Relaxed point defects in Hf3Cu4Ge2 (P-62m)

Each is one defect in a periodic cell, named by the atoms that it adds and removes. Nearby atoms may have rearranged, and its site needn't be the most stable one. Unless it was free, the lattice is the bulk crystal's, which may come from another functional.

One Hf vacancy (Cu24Ge12Hf17), relaxed in r2SCAN:
53
Lattice="6.3383 0 -7.963 -3.1691 5.4891 -7.963 3.1691 5.4891 7.963" pbc="T T T"
Cu 1.68 5.489 -13.969
Cu 3.918 4.168 -13.893
Cu 3.918 6.81 -13.893
Cu 3.182 5.489 -11.953
Cu 3.927 4.172 -9.957
Cu 1.679 5.489 -9.981
Cu 3.927 6.807 -9.957
Hf 5.068 2.171 -7.963
Hf 1.859 3.28 -7.969
Cu -2.85 5.489 -7.97
Cu 3.199 5.489 -7.965
Hf 5.801 5.489 -7.961
Hf 1.859 7.698 -7.969
Hf 5.068 8.807 -7.963
Ge 3.164 1.823 -5.991
Ge 6.315 3.646 -5.975
Ge -0.01 3.736 -6.028
Cu 3.922 4.174 -5.963
Cu 1.69 5.489 -5.954
Cu 3.922 6.805 -5.963
Ge -0.01 7.242 -6.028
Ge 6.315 7.332 -5.975
Ge 3.164 9.156 -5.991
Hf 5.007 2.24 -3.951
Hf 1.873 3.227 -3.984
Hf -0.553 5.489 -3.964
Cu 3.175 5.489 -3.965
Hf 5.77 5.489 -3.984
Hf 1.873 7.751 -3.984
Hf 5.007 8.738 -3.951
Cu 0.737 1.321 -2.052
Cu 0.737 9.658 -2.052
Ge -0.008 3.65 -1.979
Ge 6.339 3.668 -1.985
Cu 3.911 4.161 -1.988
Cu 1.651 5.489 -1.999
Cu 3.911 6.817 -1.988
Ge -0.008 7.328 -1.979
Ge 6.339 7.31 -1.985
Ge 3.137 1.75 -1.927
Cu 8.015 5.489 -1.946
Ge 3.137 9.228 -1.927
Hf 1.875 3.179 0.007
Cu 3.111 5.489 0.003
Hf 5.695 5.489 -0.002
Hf 1.875 7.799 0.007
Cu 3.907 4.163 2.003
Cu 1.635 5.489 1.991
Cu 3.907 6.815 2.003
Hf 1.869 3.213 3.956
Cu 3.129 5.489 3.973
Hf 5.737 5.489 3.962
Hf 1.869 7.765 3.956

One Cu vacancy (Cu23Ge12Hf18), relaxed in r2SCAN:
53
Lattice="6.3383 0 -7.963 -3.1691 5.4891 -7.963 3.1691 5.4891 7.963" pbc="T T T"
Cu 3.913 4.201 -13.935
Cu 1.682 5.489 -13.935
Cu 3.913 6.777 -13.935
Cu 3.169 5.489 -11.925
Cu 3.936 4.161 -9.929
Cu 1.635 5.489 -9.929
Cu 3.936 6.817 -9.929
Hf 5.168 2.027 -7.961
Hf 1.873 3.244 -7.965
Hf -0.828 5.489 -7.961
Cu 3.169 5.489 -7.968
Hf 5.762 5.489 -7.965
Hf 1.873 7.735 -7.965
Hf 5.168 8.951 -7.961
Ge 3.192 1.827 -5.984
Ge 6.329 3.638 -5.984
Ge -0.014 3.678 -5.984
Cu 3.933 4.165 -6.001
Cu 1.641 5.489 -6.001
Cu 3.933 6.813 -6.001
Ge -0.014 7.3 -5.984
Ge 6.329 7.34 -5.984
Ge 3.192 9.151 -5.984
Hf 5.034 2.258 -3.96
Hf 1.87 3.239 -3.998
Hf -0.561 5.489 -3.96
Cu 3.169 5.489 -4.002
Hf 5.767 5.489 -3.998
Hf 1.87 7.739 -3.998
Hf 5.034 8.72 -3.96
Cu 0.745 1.291 -1.981
Ge 3.153 1.82 -1.976
Ge 0 3.64 -1.976
Ge 6.355 3.669 -1.976
Cu 3.928 4.175 -1.999
Cu 1.652 5.489 -1.999
Cu 8.017 5.489 -1.981
Cu 3.928 6.803 -1.999
Ge 0 7.338 -1.976
Ge 6.355 7.31 -1.976
Ge 3.153 9.159 -1.976
Cu 0.745 9.688 -1.981
Hf 1.877 3.251 0.007
Cu 3.169 5.489 0.001
Hf 5.754 5.489 0.007
Hf 1.877 7.727 0.007
Cu 3.931 4.169 1.995
Cu 1.645 5.489 1.995
Cu 3.931 6.809 1.995
Hf 1.869 3.237 3.98
Cu 3.169 5.489 3.984
Hf 5.77 5.489 3.98
Hf 1.869 7.741 3.98

One Ge vacancy (Cu24Ge11Hf18), relaxed in r2SCAN:
53
Lattice="6.3383 0 -7.963 -3.1691 5.4891 -7.963 3.1691 5.4891 7.963" pbc="T T T"
Cu 3.918 4.168 -13.937
Cu 1.657 5.506 -13.934
Cu 3.89 6.819 -13.935
Cu 3.146 5.504 -11.947
Cu 3.925 4.175 -9.971
Cu 1.647 5.499 -9.942
Cu 3.919 6.803 -9.949
Cu 6.325 0.013 -7.961
Hf 1.88 3.252 -7.965
Hf -0.587 5.491 -7.965
Cu 3.187 5.494 -7.961
Hf 1.86 7.746 -7.961
Hf 5.038 8.716 -7.961
Hf 5.058 2.287 -7.922
Hf 5.79 5.455 -7.922
Ge 3.181 1.855 -5.971
Ge 0 3.659 -5.981
Cu 3.96 4.2 -5.972
Cu 1.65 5.502 -5.975
Cu 3.94 6.79 -5.971
Ge -0.028 7.316 -5.971
Ge 6.354 7.296 -5.971
Ge 3.169 9.148 -5.961
Hf 5.054 2.294 -4.015
Hf 1.87 3.265 -3.977
Hf -0.593 5.476 -3.977
Cu 3.194 5.501 -3.984
Hf 5.798 5.455 -4.015
Hf 1.85 7.739 -3.985
Hf 5.05 8.711 -3.985
Cu 0.76 1.312 -2.008
Ge 3.169 1.85 -1.99
Ge 0 3.659 -1.979
Ge 6.338 3.659 -1.991
Cu 3.932 4.183 -1.986
Cu 1.653 5.491 -2.008
Cu 7.995 5.482 -1.986
Cu 3.939 6.802 -1.979
Ge -0.017 7.308 -1.99
Ge 6.356 7.309 -1.99
Ge 3.169 9.148 -1.996
Cu 0.752 9.655 -1.979
Hf 1.829 3.236 0.041
Cu 3.164 5.471 0.002
Hf 5.778 5.495 0.002
Hf 1.876 7.724 -0.002
Cu 3.911 4.171 1.992
Cu 1.657 5.449 1.991
Cu 3.939 6.798 1.988
Hf 1.825 3.23 3.948
Cu 3.168 5.462 3.979
Hf 5.777 5.507 3.978
Hf 1.892 7.727 3.986
